Relaxed crystal structures

TaNbO5 (I4/mmm), relaxed in r2SCAN:
{"group": "I4/mmm", "cell": {"a": 20.431, "c": 3.806}, "sites": [["Nb", "8i", 0.1314, 0, 0], ["Nb", "8i", 0.4002, 0, 0], ["Ta", "16l", 0.2665, 0.1354, 0], ["O", "8h", 0.0699, 0.0699, 0], ["O", "8h", 0.2064, 0.2064, 0], ["O", "16l", 0.21, 0.0692, 0], ["O", "16l", 0.3474, 0.0689, 0], ["O", "16l", 0.3512, 0.2099, 0], ["O", "8j", 0.0666, 0.5, 0], ["O", "8j", 0.3555, 0.5, 0]]}

TiO(SeO4) (Pnma), relaxed in r2SCAN:
{"group": "Pnma", "cell": {"a": 11.472, "b": 5.398, "c": 6.746}, "sites": [["Ti", "4c", 0.0528, 0.25, 0.1485], ["Se", "4c", 0.3455, 0.25, 0.977], ["O", "4a", 0, 0, 0], ["O", "4c", 0.2038, 0.25, 0.005], ["O", "4c", 0.4019, 0.25, 0.2003], ["O", "8d", 0.1191, 0.4975, 0.3605]]}
